Relaxed structures from a DFT study of Ti at the (10-11)[1-210] symmetric tilt grain boundary in hcp Ru

They can include metastable forms and reference structures, such as a clean host or a free molecule. Learned potentials proposed many of the starting structures, and made any amorphous part.

A bicrystal and its third vector (Ru139Ti), relaxed in r2SCAN:
140
Lattice="6.7603 -4.8633 0 6.7603 4.8633 0 0 0 28.8831" pbc="T T T"
Ru 6.082 -2.669 0
Ru 8.787 -2.668 0
Ru 2.026 -0.427 0
Ru 4.731 -0.428 0
Ru 7.434 -0.428 0
Ru 10.138 -0.427 0
Ru 12.842 -0.426 0
Ru 4.73 2.196 0
Ru 7.434 2.196 0
Ru 10.138 2.195 0
Ru 7.435 -4.098 1.887
Ru 3.377 0.765 1.888
Ru 6.082 0.765 1.888
Ru 8.787 0.765 1.888
Ru 11.49 0.765 1.887
Ru 4.73 -1.519 2.277
Ru 7.435 -1.519 2.277
Ru 10.138 -1.52 2.276
Ru 6.082 3.342 2.275
Ru 8.786 3.344 2.276
Ru 6.082 -3.008 3.978
Ru 8.787 -3.01 3.976
Ru 4.73 1.854 3.976
Ru 7.434 1.854 3.976
Ru 10.138 1.854 3.976
Ru 0.673 -0.393 4.296
Ru 3.378 -0.393 4.296
Ru 6.082 -0.393 4.296
Ru 8.786 -0.393 4.296
Ru 11.492 -0.393 4.296
Ru 4.731 -1.88 6.017
Ru 7.433 -1.88 6.017
Ru 10.139 -1.879 6.018
Ru 6.082 2.983 6.019
Ru 8.786 2.985 6.018
Ru 6.082 -4.125 6.363
Ru 2.025 0.741 6.363
Ru 4.73 0.74 6.363
Ru 7.434 0.74 6.363
Ru 10.139 0.741 6.362
Ru 6.083 -0.755 8.073
Ru 11.49 -0.752 8.067
Ru 3.376 -0.749 8.069
Ru 8.789 -0.749 8.069
Ru 7.435 4.111 8.067
Ru 4.729 -2.995 8.413
Ru 7.437 -2.995 8.413
Ru 3.378 1.869 8.41
Ru 6.082 1.865 8.416
Ru 8.787 1.869 8.41
Ru 2.031 0.384 10.133
Ru 4.731 0.383 10.125
Ru 7.434 0.383 10.125
Ru 10.134 0.384 10.133
Ru 12.843 0.374 10.14
Ru 3.378 -1.87 10.455
Ru 6.082 -1.869 10.463
Ru 8.787 -1.87 10.455
Ru 4.727 2.995 10.458
Ru 7.438 2.996 10.458
Ru 4.731 -3.363 12.152
Ru 7.434 -3.363 12.152
Ru 3.375 1.513 12.171
Ru 6.083 1.49 12.159
Ru 8.791 1.513 12.171
Ru 2.028 -0.781 12.549
Ru 4.722 -0.761 12.523
Ru 7.444 -0.761 12.523
Ru 10.137 -0.781 12.549
Ru 6.083 4.092 12.549
Ru 3.358 -2.216 14.442
Ti 6.082 -2.212 14.441
Ru 8.806 -2.216 14.442
Ru 0.666 0.404 14.441
Ru 3.389 0.392 14.441
Ru 6.082 0.421 14.442
Ru 8.776 0.392 14.441
Ru 11.498 0.404 14.441
Ru 4.732 2.642 14.442
Ru 7.433 2.642 14.442
Ru 2.027 -0.781 16.334
Ru 10.137 -0.781 16.334
Ru 6.082 4.093 16.334
Ru 4.721 -0.76 16.36
Ru 7.443 -0.761 16.36
Ru 4.731 -3.362 16.731
Ru 7.433 -3.362 16.731
Ru 3.374 1.514 16.712
Ru 6.082 1.491 16.724
Ru 8.79 1.514 16.712
Ru 3.377 -1.87 18.428
Ru 6.082 -1.869 18.42
Ru 8.787 -1.87 18.428
Ru 4.727 2.996 18.425
Ru 7.437 2.996 18.425
Ru 2.031 0.383 18.75
Ru 10.133 0.383 18.75
Ru 12.842 0.374 18.742
Ru 4.73 0.382 18.759
Ru 7.434 0.383 18.758
Ru 4.728 -2.996 20.469
Ru 7.436 -2.996 20.469
Ru 3.377 1.868 20.472
Ru 6.082 1.864 20.467
Ru 8.787 1.868 20.472
Ru 3.376 -0.75 20.815
Ru 6.082 -0.756 20.811
Ru 8.788 -0.75 20.815
Ru 11.489 -0.753 20.817
Ru 7.435 4.11 20.817
Ru 6.082 -4.124 22.52
Ru 2.026 0.742 22.521
Ru 4.73 0.741 22.52
Ru 7.435 0.741 22.52
Ru 10.139 0.742 22.52
Ru 4.731 -1.879 22.867
Ru 7.433 -1.879 22.867
Ru 10.139 -1.878 22.866
Ru 6.082 2.985 22.865
Ru 8.786 2.986 22.865
Ru 0.673 -0.393 24.588
Ru 3.378 -0.393 24.588
Ru 6.082 -0.393 24.588
Ru 8.786 -0.393 24.588
Ru 11.491 -0.393 24.588
Ru 6.082 -3.009 24.906
Ru 8.787 -3.01 24.908
Ru 4.73 1.853 24.908
Ru 7.434 1.853 24.908
Ru 10.137 1.853 24.908
Ru 4.73 -1.52 26.607
Ru 7.435 -1.52 26.607
Ru 10.138 -1.521 26.607
Ru 6.082 3.341 26.608
Ru 8.787 3.342 26.608
Ru 7.435 -4.098 26.997
Ru 3.377 0.765 26.996
Ru 6.082 0.765 26.996
Ru 8.787 0.765 26.996
Ru 11.49 0.765 26.997

A bicrystal and its third vector (Ru83Ti), relaxed in r2SCAN:
84
Lattice="4.0562 -4.8633 0 4.0562 4.8633 0.0001 0.0003 0.0001 28.8959" pbc="T T T"
Ru 3.38 -2.663 0.001
Ru 2.028 -0.42 0.001
Ru 4.732 -0.42 0.001
Ru 7.436 -0.424 0.001
Ru 2.025 2.199 0
Ru 4.735 2.2 0.001
Ru 0.678 0.772 1.889
Ru 3.38 0.772 1.889
Ru 6.083 0.772 1.889
Ru 2.028 -1.514 2.276
Ru 4.732 -1.515 2.276
Ru 3.38 3.351 2.279
Ru 3.38 -3.002 3.975
Ru 2.027 1.86 3.978
Ru 4.734 1.86 3.978
Ru 0.675 -0.388 4.296
Ru 3.38 -0.388 4.297
Ru 6.085 -0.388 4.296
Ru 2.026 -1.874 6.019
Ru 4.734 -1.874 6.019
Ru 3.38 2.99 6.02
Ru 2.03 0.745 6.364
Ru 4.731 0.745 6.364
Ru 7.436 0.746 6.363
Ru 0.676 -0.746 8.067
Ru 3.38 -0.746 8.077
Ru 6.084 -0.746 8.068
Ru 4.73 -2.987 8.412
Ru 3.38 1.867 8.416
Ru 6.086 1.875 8.412
Ru 2.028 0.388 10.127
Ru 4.732 0.388 10.127
Ru 7.437 0.385 10.141
Ru 3.38 -1.866 10.465
Ru 6.087 -1.866 10.457
Ru 4.729 2.998 10.457
Ru 4.729 -3.351 12.16
Ru 3.38 1.498 12.176
Ru 6.087 1.512 12.16
Ru 2.024 -0.76 12.527
Ru 4.736 -0.759 12.526
Ru 7.436 -0.767 12.558
Ti 3.381 -2.215 14.45
Ru 0.678 0.396 14.449
Ru 3.381 0.41 14.449
Ru 6.083 0.396 14.45
Ru 4.715 2.642 14.45
Ru 6.102 -2.222 14.45
Ru 7.437 -0.767 16.341
Ru 2.025 -0.76 16.372
Ru 4.737 -0.759 16.373
Ru 4.73 -3.351 16.739
Ru 3.381 1.498 16.722
Ru 6.088 1.512 16.74
Ru 3.381 -1.865 18.434
Ru 6.088 -1.866 18.441
Ru 4.73 2.999 18.442
Ru 2.029 0.388 18.772
Ru 4.733 0.388 18.772
Ru 7.437 0.384 18.759
Ru 4.731 -2.987 20.487
Ru 3.381 1.867 20.483
Ru 6.087 1.876 20.487
Ru 0.677 -0.746 20.831
Ru 3.381 -0.746 20.822
Ru 6.085 -0.746 20.831
Ru 2.03 0.745 22.535
Ru 4.732 0.746 22.535
Ru 7.437 0.746 22.535
Ru 2.027 -1.874 22.88
Ru 4.734 -1.874 22.88
Ru 3.381 2.99 22.879
Ru 0.676 -0.388 24.602
Ru 3.38 -0.388 24.601
Ru 6.085 -0.388 24.603
Ru 3.381 -3.002 24.923
Ru 2.027 1.86 24.921
Ru 4.734 1.86 24.921
Ru 2.028 -1.515 26.623
Ru 4.733 -1.515 26.623
Ru 3.38 3.351 26.62
Ru 0.678 0.773 27.01
Ru 3.381 0.773 27.01
Ru 6.083 0.772 27.009

A bicrystal and its third vector (Ru27Ti), relaxed in r2SCAN:
28
Lattice="2.7041 0 0 -1.352 4.8633 0 0 0.0001 28.9946" pbc="T T T"
Ru 2.025 2.195 0.001
Ru 0.673 4.44 0.001
Ru 0.673 0.77 1.89
Ru 0.673 3.348 2.276
Ru 2.025 1.86 3.978
Ru -0.679 4.475 4.295
Ru 0.673 2.993 6.019
Ru 2.025 0.749 6.363
Ru -0.679 4.125 8.072
Ru 0.673 1.878 8.413
Ru 2.025 0.392 10.126
Ru -0.679 2.998 10.463
Ru 0.673 1.504 12.175
Ru 0.673 4.137 12.515
Ru 0.672 0.333 14.499
Ti -0.676 2.589 14.499
Ru 0.673 4.137 16.482
Ru 0.673 1.504 16.822
Ru -0.679 2.998 18.533
Ru 2.025 0.393 18.871
Ru 0.673 1.878 20.584
Ru -0.679 4.125 20.925
Ru 2.025 0.749 22.633
Ru 0.673 2.993 22.977
Ru -0.679 4.474 24.702
Ru 2.025 1.86 25.019
Ru 0.673 3.347 26.721
Ru 0.673 0.769 27.107
